Relaxed surfaces of KTe3Mg4Sb (P-3m1)

Miller indices refer to the conventional cell with roughly a = 4.6 Å, c = 31.4 Å. A slab's termination, or an adsorbate's site, needn't be the most stable one. Unless it was free, the lattice is the bulk crystal's, which may come from another functional.

A (01-12) slab (6 K, 24 Mg, 6 Sb and 18 Te atoms), relaxed in r2SCAN+rVV10 with the first 18 atoms held:
54
Lattice="4.6601 0 0 0 32.8041 0 0 0 26.9653" pbc="T T F"
Mg 0 13.515 11.692
Mg 2.33 29.883 11.7
Te 0 10.808 12.379
Sb 2.33 27.222 12.376
Te 0 31.24 12.744
Te 2.33 14.813 12.75
Mg 2.33 24.501 13.067
Mg 0 6.84 13.386
K 2.33 0.993 13.483
K 0 17.395 13.483
Mg 0 27.95 13.579
Mg 2.33 10.29 13.899
Te 0 3.55 14.221
Te 2.33 19.978 14.215
Sb 2.33 7.568 14.589
Te 0 23.982 14.586
Mg 2.33 4.907 15.265
Mg 0 21.275 15.274
Sb 0 26.152 8.054
Te 2.33 9.696 8.47
Mg 2.33 12.35 8.736
Mg 0 28.748 8.745
Te 0 13.864 8.901
Te 2.33 30.337 8.922
K 0 0.11 9.473
K 2.33 16.589 9.583
Mg 2.33 26.413 9.634
Mg 0 23.969 9.67
Mg 2.33 5.428 9.814
Mg 0 9.333 9.947
Te 2.33 2.617 10.31
Te 0 19.047 10.355
Sb 0 6.519 10.58
Te 2.33 22.954 10.726
Mg 0 3.836 11.433
Mg 2.33 20.115 11.401
Mg 0 30.954 15.532
Mg 2.33 14.675 15.564
Te 2.33 11.836 16.239
Sb 0 28.272 16.385
Te 0 15.743 16.61
Te 2.33 32.173 16.655
Mg 0 25.457 17.018
Mg 2.33 29.362 17.151
Mg 2.33 8.377 17.332
Mg 0 10.822 17.296
K 2.33 18.201 17.383
K 0 1.876 17.493
Te 2.33 4.453 18.043
Te 0 20.926 18.064
Mg 0 6.042 18.221
Mg 2.33 22.44 18.23
Te 2.33 25.094 18.495
Sb 0 8.639 18.912

A (0001) slab (4 K, 16 Mg, 4 Sb and 12 Te atoms), relaxed in r2SCAN+rVV10:
36
Lattice="4.6601 0 0 0 8.0716 0 0 0 47.3556" pbc="T T F"
K 0 0.083 8.203
Te 2.33 6.737 10.079
Te 0 2.709 10.213
Mg 0 5.404 11.149
Mg 2.33 1.343 11.217
Mg 0 2.701 13.416
Mg 2.33 6.775 13.832
Sb 0 5.389 13.891
Sb 2.33 1.408 13.957
Mg 2.33 1.367 16.742
Mg 0 5.352 16.695
Te 0 2.69 17.619
Te 2.33 6.72 17.56
Mg 0 2.693 20.388
Mg 2.33 6.727 20.352
Te 0 5.39 21.341
Te 2.33 1.338 21.354
K 2.33 4.042 23.672
K 0 8.066 23.683
Te 0 2.698 26.002
Te 2.33 6.717 26.015
Mg 2.33 1.343 26.968
Mg 0 5.38 27.003
Te 2.33 1.345 29.737
Te 0 5.387 29.795
Mg 0 2.669 30.614
Mg 2.33 6.756 30.661
Sb 0 2.628 33.398
Mg 0 5.332 33.523
Sb 2.33 6.719 33.465
Mg 2.33 1.335 33.939
Mg 0 2.693 36.138
Mg 2.33 6.704 36.207
Te 2.33 1.326 37.142
Te 0 5.371 37.277
K 2.33 3.953 39.153

A (11-20) slab (10 K, 40 Mg, 10 Sb and 30 Te atoms), relaxed in r2SCAN+rVV10 with the first 18 atoms held:
90
Lattice="8.0716 0 0 0 31.7956 0 0 0 24.8802" pbc="T T F"
K 4.036 0 12.44
Te 6.726 2.297 12.44
Mg 1.345 3.355 12.44
Mg 6.726 5.691 12.44
Sb 1.345 6.101 12.44
Mg 1.345 8.908 12.44
Te 6.726 9.785 12.44
Mg 6.726 12.578 12.44
Te 1.345 13.575 12.44
K 4.036 15.898 12.44
Te 6.726 18.221 12.44
Mg 1.345 19.218 12.44
Te 1.345 22.01 12.44
Mg 6.726 22.887 12.44
Sb 6.726 25.695 12.44
Mg 1.345 26.105 12.44
Mg 6.726 28.44 12.44
Te 1.345 29.499 12.44
Sb 1.479 6.067 7.351
Sb 6.593 25.728 7.351
K 4.036 0 7.693
Te 6.522 9.781 7.703
Te 1.549 22.014 7.703
K 4.036 15.898 7.758
Te 6.722 2.547 7.853
Mg 6.893 5.495 7.948
Te 1.432 13.543 7.878
Te 6.639 18.253 7.878
Mg 1.179 26.301 7.948
Te 1.349 29.249 7.853
Mg 0.817 8.6 8.243
Mg 7.254 23.196 8.243
Mg 1.149 3.599 8.452
Mg 7.247 12.263 8.544
Mg 0.825 19.533 8.544
Mg 6.922 28.196 8.452
K 0 0 9.999
Mg 2.587 6.383 9.951
K 0 15.898 10.039
Mg 5.485 25.413 9.951
Sb 5.324 6.126 10.08
Mg 5.407 8.929 10.091
Te 2.641 9.696 10.097
Mg 2.655 12.585 10.117
Mg 5.417 19.211 10.117
Te 5.43 22.1 10.097
Mg 2.665 22.866 10.091
Sb 2.748 25.67 10.08
Te 2.728 2.174 10.178
Mg 5.334 3.358 10.158
Te 5.361 13.528 10.164
Te 2.71 18.267 10.164
Mg 2.737 28.438 10.158
Te 5.343 29.622 10.178
Te 2.728 2.174 14.703
Mg 5.334 3.358 14.722
Te 5.361 13.528 14.716
Te 2.71 18.267 14.716
Mg 2.737 28.438 14.722
Te 5.343 29.622 14.703
Sb 5.324 6.126 14.8
Mg 5.407 8.929 14.789
Te 2.641 9.696 14.783
Mg 2.655 12.585 14.763
K 0 15.898 14.842
Mg 5.417 19.211 14.763
Te 5.43 22.1 14.783
Mg 2.665 22.866 14.789
Sb 2.748 25.67 14.8
K 0 0 14.881
Mg 2.587 6.383 14.929
Mg 5.485 25.413 14.929
Mg 7.247 12.263 16.336
Mg 0.825 19.533 16.336
Mg 1.149 3.599 16.429
Mg 6.922 28.196 16.429
Mg 0.817 8.6 16.637
Mg 7.254 23.196 16.637
Mg 6.893 5.495 16.932
Mg 1.179 26.301 16.932
Te 6.722 2.547 17.028
Te 1.432 13.543 17.002
Te 6.639 18.253 17.002
Te 1.349 29.249 17.028
K 4.036 15.898 17.123
K 4.036 0 17.188
Te 6.522 9.781 17.177
Te 1.549 22.014 17.177
Sb 1.479 6.067 17.529
Sb 6.593 25.728 17.529

A (10-10) slab (12 K, 48 Mg, 12 Sb and 36 Te atoms), relaxed in r2SCAN+rVV10 with the first 40 atoms held:
108
Lattice="9.3202 0 0 0 31.7956 0 0 0 27.6674" pbc="T T F"
K 2.33 0 11.816
K 6.99 0 11.816
K 2.33 15.898 11.816
K 6.99 15.898 11.816
Te 0 2.297 13.161
Te 4.66 2.297 13.161
Mg 0 5.691 13.161
Mg 4.66 5.691 13.161
Te 0 9.785 13.161
Te 4.66 9.785 13.161
Mg 0 12.578 13.161
Mg 4.66 12.578 13.161
Te 0 18.221 13.161
Te 4.66 18.221 13.161
Mg 0 22.887 13.161
Mg 4.66 22.887 13.161
Sb 0 25.695 13.161
Sb 4.66 25.695 13.161
Mg 0 28.44 13.161
Mg 4.66 28.44 13.161
Mg 2.33 3.355 14.506
Mg 6.99 3.355 14.506
Sb 2.33 6.101 14.506
Sb 6.99 6.101 14.506
Mg 2.33 8.908 14.506
Mg 6.99 8.908 14.506
Te 2.33 13.575 14.506
Te 6.99 13.575 14.506
Mg 2.33 19.218 14.506
Mg 6.99 19.218 14.506
Te 2.33 22.01 14.506
Te 6.99 22.01 14.506
Mg 2.33 26.105 14.506
Mg 6.99 26.105 14.506
Te 2.33 29.499 14.506
Te 6.99 29.499 14.506
K 0 0 15.852
K 4.66 0 15.852
K 0 15.898 15.852
K 4.66 15.898 15.852
K 9.318 0.103 7.864
K 9.316 16.194 7.868
Sb 2.33 25.645 8.701
Sb 6.99 25.642 8.701
Te 2.308 2.316 9.141
Te 7.012 2.316 9.149
Te 2.335 9.598 9.086
Te 6.986 9.596 9.087
Te 2.299 18.233 9.206
Te 7.022 18.237 9.215
Mg 2.319 5.135 9.372
Mg 7.002 5.135 9.377
Mg 2.351 23.11 9.677
Mg 6.97 23.108 9.68
Mg 2.364 12.073 10.042
Mg 6.956 12.072 10.038
Mg 2.363 27.91 10.143
Mg 6.958 27.909 10.14
Mg 0 25.411 10.297
Mg 4.66 25.431 10.3
Sb 4.659 6.005 10.366
Sb 0.002 6.054 10.376
Mg 0.002 8.901 10.441
Mg 4.66 8.866 10.445
Mg 4.657 18.936 10.399
Mg 0.003 3.233 10.512
Mg 4.658 3.171 10.473
Te 4.661 13.541 10.519
Te 9.319 13.516 10.466
Mg 0.004 19.052 10.464
Te 4.659 21.899 10.534
Te 0.001 21.968 10.522
Te 0 29.479 10.51
Te 4.661 29.49 10.556
Te 6.989 2.306 17.111
Te 2.329 9.828 17.145
Te 6.991 9.896 17.134
Te 6.989 18.255 17.149
Te 2.33 2.316 17.158
Mg 2.326 12.743 17.204
Te 2.331 18.28 17.201
Mg 2.329 22.895 17.227
Mg 6.99 22.929 17.223
Mg 2.327 28.562 17.155
Mg 6.993 28.625 17.194
Mg 6.993 12.859 17.269
Sb 2.328 25.741 17.292
Sb 6.991 25.79 17.301
Mg 2.33 6.385 17.37
Mg 6.99 6.365 17.368
Mg 4.692 3.886 17.527
Mg 9.288 3.885 17.525
Mg 4.694 19.724 17.629
Mg 9.286 19.723 17.625
Mg 4.681 8.688 17.987
Mg 9.299 8.686 17.991
Mg 0.011 26.661 18.296
Mg 4.649 26.66 18.29
Te 0.031 13.563 18.461
Te 4.628 13.558 18.453
Te 0.022 29.48 18.527
Te 4.639 29.479 18.519
Te 4.664 22.2 18.581
Te 9.315 22.197 18.582
Sb 0 6.151 18.967
Sb 4.66 6.154 18.967
K 2.334 15.602 19.799
K 2.332 31.693 19.803

A (0001) slab (4 K, 16 Mg, 4 Sb and 12 Te atoms), relaxed in r2SCAN+rVV10:
36
Lattice="4.6601 0 0 0 8.0716 0 0 0 47.3556" pbc="T T F"
K 0 8.038 8.246
Te 0 2.676 10.138
Te 2.33 6.721 10.211
Mg 0 5.304 11.125
Mg 2.33 1.404 11.177
Te 0 5.372 13.908
Te 2.33 1.343 13.956
Mg 0 2.693 14.805
Mg 2.33 6.714 14.786
Sb 0 2.684 17.604
Sb 2.33 6.708 17.59
Mg 2.33 1.331 17.958
Mg 0 5.371 18.017
Mg 0 2.68 20.334
Mg 2.33 6.735 20.324
Te 2.33 1.342 21.377
Te 0 5.382 21.358
K 2.33 4.04 23.674
K 0 8.067 23.682
Te 0 2.693 25.978
Te 2.33 6.726 25.998
Mg 2.33 1.356 27.022
Mg 0 5.372 27.032
Mg 2.33 6.736 29.338
Mg 0 2.705 29.397
Sb 2.33 1.352 29.751
Sb 0 5.399 29.766
Mg 2.33 1.343 32.551
Mg 0 5.394 32.569
Te 0 2.693 33.4
Te 2.33 6.735 33.447
Mg 0 2.632 36.179
Mg 2.33 6.803 36.231
Te 0 5.386 37.145
Te 2.33 1.36 37.218
K 2.33 4.07 39.11

A (10-10) slab (6 K, 24 Mg, 6 Sb and 18 Te atoms), relaxed in r2SCAN+rVV10 with the first 18 atoms held:
54
Lattice="4.6601 0 0 0 31.7956 0 0 0 29.0126" pbc="T T F"
Mg 2.33 3.355 13.161
Sb 2.33 6.101 13.161
Mg 2.33 8.908 13.161
Te 2.33 13.575 13.161
Mg 2.33 19.218 13.161
Te 2.33 22.01 13.161
Mg 2.33 26.105 13.161
Te 2.33 29.499 13.161
K 0 0 14.506
K 0 15.898 14.506
Te 2.33 2.297 15.852
Mg 2.33 5.691 15.852
Te 2.33 9.785 15.852
Mg 2.33 12.578 15.852
Te 2.33 18.221 15.852
Mg 2.33 22.887 15.852
Sb 2.33 25.695 15.852
Mg 2.33 28.44 15.852
Sb 2.33 25.683 7.29
Te 2.33 18.354 8.008
Mg 2.33 23.171 8.368
Mg 2.33 27.979 8.717
Mg 0 25.458 8.857
Mg 0 19.122 9.138
Te 0 29.54 9.228
Te 0 22.045 9.302
K 2.33 0.123 10.359
K 2.33 16.063 10.401
Sb 0 25.768 11.702
Te 0 2.452 11.786
Te 0 9.621 11.784
Mg 0 28.511 11.835
Mg 0 22.984 11.941
Te 0 18.227 11.982
Mg 0 5.287 12.073
Mg 0 12.08 12.769
Mg 0 19.716 16.244
Mg 0 26.509 16.94
Te 0 13.569 17.031
Mg 0 8.812 17.071
Mg 0 3.285 17.178
Te 0 22.175 17.228
Te 0 29.344 17.227
Sb 0 6.027 17.311
K 2.33 15.733 18.612
K 2.33 31.672 18.653
Te 0 9.751 19.711
Te 0 2.256 19.785
Mg 0 12.674 19.874
Mg 0 6.337 20.156
Mg 2.33 3.816 20.295
Mg 2.33 8.625 20.645
Te 2.33 13.442 21.005
Sb 2.33 6.112 21.722

A (01-12) slab (10 K, 40 Mg, 10 Sb and 30 Te atoms), relaxed in r2SCAN+rVV10 with the first 34 atoms held:
90
Lattice="4.6601 0 0 0 32.8041 0 0 0 34.7888" pbc="T T F"
Mg 0 27.95 13.579
Mg 2.33 10.29 13.899
Te 0 3.55 14.221
Te 2.33 19.978 14.215
Sb 2.33 7.568 14.589
Te 0 23.982 14.586
Mg 2.33 4.907 15.265
Mg 0 21.275 15.274
Mg 2.33 14.508 15.603
Mg 0 30.876 15.612
Te 2.33 11.801 16.291
Sb 0 28.215 16.288
Te 0 15.806 16.662
Te 2.33 32.233 16.656
Mg 0 25.494 16.979
Mg 2.33 7.833 17.298
K 0 1.986 17.394
K 2.33 18.388 17.394
Mg 2.33 28.943 17.491
Mg 0 11.283 17.81
Te 2.33 4.543 18.133
Te 0 20.971 18.127
Sb 0 8.561 18.501
Te 2.33 24.975 18.498
Mg 0 5.9 19.177
Mg 2.33 22.268 19.185
Mg 0 15.501 19.515
Mg 2.33 31.869 19.524
Te 0 12.794 20.202
Sb 2.33 29.208 20.199
Te 0 0.422 20.567
Te 2.33 16.799 20.574
Mg 2.33 26.487 20.89
Mg 0 8.826 21.21
Sb 0 26.138 7.965
Te 2.33 9.802 8.463
Mg 2.33 12.437 8.863
Mg 0 28.7 8.877
Te 2.33 30.331 8.97
Te 0 13.942 9.088
K 0 0.099 9.479
Mg 2.33 26.368 9.515
K 2.33 16.666 9.586
Mg 0 24.028 9.706
Mg 2.33 5.422 9.768
Mg 0 9.384 9.918
Te 2.33 2.644 10.321
Te 0 19.1 10.378
Sb 0 6.547 10.474
Te 2.33 23.05 10.826
Mg 0 3.879 11.444
Mg 2.33 20.208 11.399
Mg 2.33 29.975 11.756
Mg 0 13.557 11.891
Sb 2.33 27.266 12.207
Te 0 10.791 12.408
Te 2.33 14.834 12.817
Te 0 31.279 12.797
Mg 0 7.024 13.239
Mg 2.33 24.632 13.183
K 2.33 1.026 13.49
K 0 17.459 13.483
K 2.33 2.946 21.299
K 0 19.318 21.305
Mg 0 29.752 21.55
Mg 2.33 12.144 21.606
Te 0 5.497 21.992
Te 2.33 21.942 21.972
Te 0 25.985 22.381
Sb 2.33 9.511 22.582
Mg 0 23.219 22.898
Mg 2.33 6.801 23.032
Mg 0 0.093 23.344
Mg 2.33 16.569 23.39
Te 2.33 13.727 23.963
Sb 0 30.229 24.315
Te 0 17.676 24.411
Te 2.33 1.328 24.468
Mg 0 27.392 24.871
Mg 2.33 31.354 25.02
Mg 0 12.748 25.082
K 2.33 20.11 25.203
K 0 3.873 25.309
Mg 2.33 10.408 25.274
Te 0 22.834 25.7
Te 2.33 6.445 25.818
Mg 0 8.076 25.912
Mg 2.33 24.339 25.926
Te 2.33 26.975 26.326
Sb 0 10.638 26.824
